Relaxed structures: Fm-3m HfO2(111) on R-3m B6As(0001)

3 cells of HfO2(111) on 1 of B6As(0001), with [11-2] along [11-20]; the film is strained by −0.7% and −0.7% in the plane and +0.9% along its normal. The learned potential PET-MAD placed the film on the substrate, for up to three pairs of terminations. DFT then relaxed up to 6 Å on each side of the interface, with the rest of the substrate held and the rest of the film rigid, and the same atoms of each slab alone.

The interface (10 As, 60 B, 21 Hf and 42 O atoms), relaxed in r2SCAN+rVV10:
133
Lattice="6.13 0 0 -3.065 5.3088 0 0 0 53.76" pbc="T T F"
B 0 0.933 7.336
B -2.26 4.849 7.331
B 2.264 4.848 7.336
As 3.064 1.768 7.368
B 1.479 0.855 8.226
B 4.652 0.855 8.227
B 3.068 3.601 8.222
B -0.001 1.635 8.884
B -1.648 4.491 8.877
B 1.65 4.491 8.879
As 0.001 3.541 9.369
B 0.955 0.548 9.94
B 5.174 0.55 9.941
B 3.067 4.204 9.937
B 2.111 1.218 11.092
B 4.018 1.218 11.092
B 3.065 2.868 11.09
As 0 3.538 11.754
B 3.065 0.173 12.165
B 1.682 2.568 12.165
B 4.448 2.568 12.165
B 1.682 0.971 12.829
B 4.448 0.971 12.829
B 3.065 3.366 12.829
As 0 0 13.282
B 3.065 0.673 13.905
B 2.116 2.318 13.905
B 4.015 2.318 13.905
B -0.949 2.991 15.048
B 0.949 2.991 15.048
B 0 4.636 15.048
As 0 0 15.67
B 0 1.942 16.124
B -1.383 4.338 16.124
B 1.383 4.338 16.124
B -1.383 2.741 16.788
B 1.383 2.741 16.788
B 0 5.136 16.788
As 3.065 1.77 17.242
B 0 2.443 17.865
B -0.949 4.087 17.865
B 0.95 4.087 17.865
B 0 1.096 19.007
B -2.115 4.761 19.007
B 2.115 4.761 19.007
As 3.065 1.77 19.63
B 1.383 0.798 20.084
B 4.747 0.798 20.084
B 3.065 3.712 20.084
B 0 1.597 20.748
B -1.682 4.51 20.748
B 1.682 4.51 20.748
As 0.003 3.543 21.198
B 0.946 0.538 21.836
B 5.177 0.542 21.823
B 3.059 4.207 21.812
B 2.11 1.193 23.002
B 4.013 1.207 22.969
B 3.058 2.871 22.95
As 0.016 3.547 23.588
B 1.686 2.568 24.036
B 4.455 2.593 23.975
B 3.086 0.165 24.101
B 3.077 3.453 24.644
B 4.512 0.988 24.677
B 1.674 0.953 24.761
As -0.002 0.034 25.438
B 4.01 2.371 25.646
B 2.193 2.355 25.701
B 3.151 0.824 25.803
O -1.327 2.837 26.681
O 1.49 2.849 26.823
O 3.346 0.22 27.15
Hf -0.406 3.58 28.197
Hf 5.383 0.43 28.272
Hf 2.142 1.781 28.387
O -1.804 5.224 28.695
O 4.213 1.991 29.014
O 1.565 3.867 29.023
O -0.665 3.758 30.414
O 5.475 0.28 30.477
O 2.247 1.861 30.484
Hf 4.427 1.966 31.183
Hf 1.314 3.728 31.185
Hf 1.31 0.161 31.253
O 3.396 0.188 31.947
O 3.366 3.703 31.908
O 0.288 1.999 31.992
O 1.328 0.193 33.403
O 4.393 1.962 33.403
O 1.328 3.732 33.403
Hf 3.372 0.192 34.144
Hf 0.307 1.962 34.144
Hf 3.372 3.732 34.144
O 5.415 0.192 34.884
O 2.35 1.962 34.884
O -0.715 3.731 34.884
O 3.372 0.193 36.339
O 0.307 1.962 36.339
O 3.372 3.732 36.339
Hf 5.415 0.192 37.08
Hf 2.35 1.962 37.08
Hf -0.715 3.732 37.08
O 1.329 0.192 37.82
O 4.394 1.962 37.82
O 1.329 3.731 37.82
O 5.415 0.193 39.275
O 2.35 1.962 39.275
O -0.715 3.732 39.275
Hf 1.329 0.192 40.016
Hf 4.394 1.962 40.016
Hf 1.329 3.732 40.016
O 3.372 0.192 40.756
O 0.307 1.962 40.756
O 3.372 3.731 40.756
O 1.329 0.191 42.222
O 4.394 1.96 42.222
O 1.329 3.73 42.222
Hf 3.368 0.19 42.962
Hf 0.303 1.96 42.962
Hf 3.368 3.73 42.962
O 5.416 0.191 43.714
O 2.351 1.96 43.714
O -0.714 3.73 43.714
O 3.373 0.19 45.116
O 0.308 1.96 45.116
O 3.373 3.729 45.116
Hf 5.414 0.187 45.86
Hf 2.349 1.956 45.86
Hf -0.716 3.726 45.86
O 1.331 0.192 46.67
O 4.396 1.961 46.67
O 1.331 3.731 46.67

The strained slab of Fm-3m HfO2(111) alone (21 Hf and 42 O atoms), relaxed in r2SCAN+rVV10:
63
Lattice="6.13 0 0 -3.065 5.3088 0 0 0 33.6" pbc="T T F"
O 4.087 0.011 7.212
O 1.022 1.78 7.211
O -2.043 3.55 7.212
Hf -0.001 0.011 8.014
Hf 3.064 1.78 8.014
Hf -0.001 3.55 8.014
O 2.043 0.011 8.758
O -1.022 1.78 8.758
O 2.043 3.55 8.758
O 0 0.012 10.162
O 3.065 1.781 10.162
O 0 3.551 10.162
Hf 2.042 0.012 10.912
Hf -1.023 1.781 10.912
Hf 2.042 3.551 10.912
O 4.086 0.012 11.655
O 1.021 1.781 11.655
O -2.044 3.551 11.655
O 2.042 0.013 13.123
O -1.023 1.782 13.123
O 2.042 3.552 13.123
Hf 4.086 0.013 13.864
Hf 1.021 1.782 13.864
Hf -2.044 3.552 13.864
O -0.001 0.012 14.604
O 3.064 1.782 14.604
O -0.001 3.552 14.604
O 4.086 0.013 16.059
O 1.021 1.782 16.059
O -2.044 3.552 16.059
Hf -0.001 0.013 16.8
Hf 3.064 1.782 16.8
Hf -0.001 3.552 16.8
O 2.042 0.012 17.54
O -1.023 1.782 17.54
O 2.042 3.552 17.54
O -0.001 0.013 18.995
O 3.064 1.782 18.995
O -0.001 3.552 18.995
Hf 2.042 0.013 19.736
Hf -1.022 1.782 19.736
Hf 2.042 3.552 19.736
O 4.086 0.012 20.476
O 1.021 1.782 20.476
O -2.044 3.552 20.476
O 2.043 0.011 21.941
O -1.022 1.781 21.941
O 2.043 3.55 21.941
Hf 4.082 0.011 22.682
Hf 1.017 1.78 22.682
Hf -2.048 3.55 22.682
O 0 0.011 23.434
O 3.065 1.78 23.434
O 0 3.55 23.434
O 4.087 0.011 24.836
O 1.022 1.78 24.836
O -2.043 3.55 24.836
Hf -0.002 0.007 25.579
Hf 3.063 1.777 25.579
Hf -0.002 3.546 25.579
O 2.044 0.012 26.39
O -1.021 1.782 26.39
O 2.044 3.551 26.39
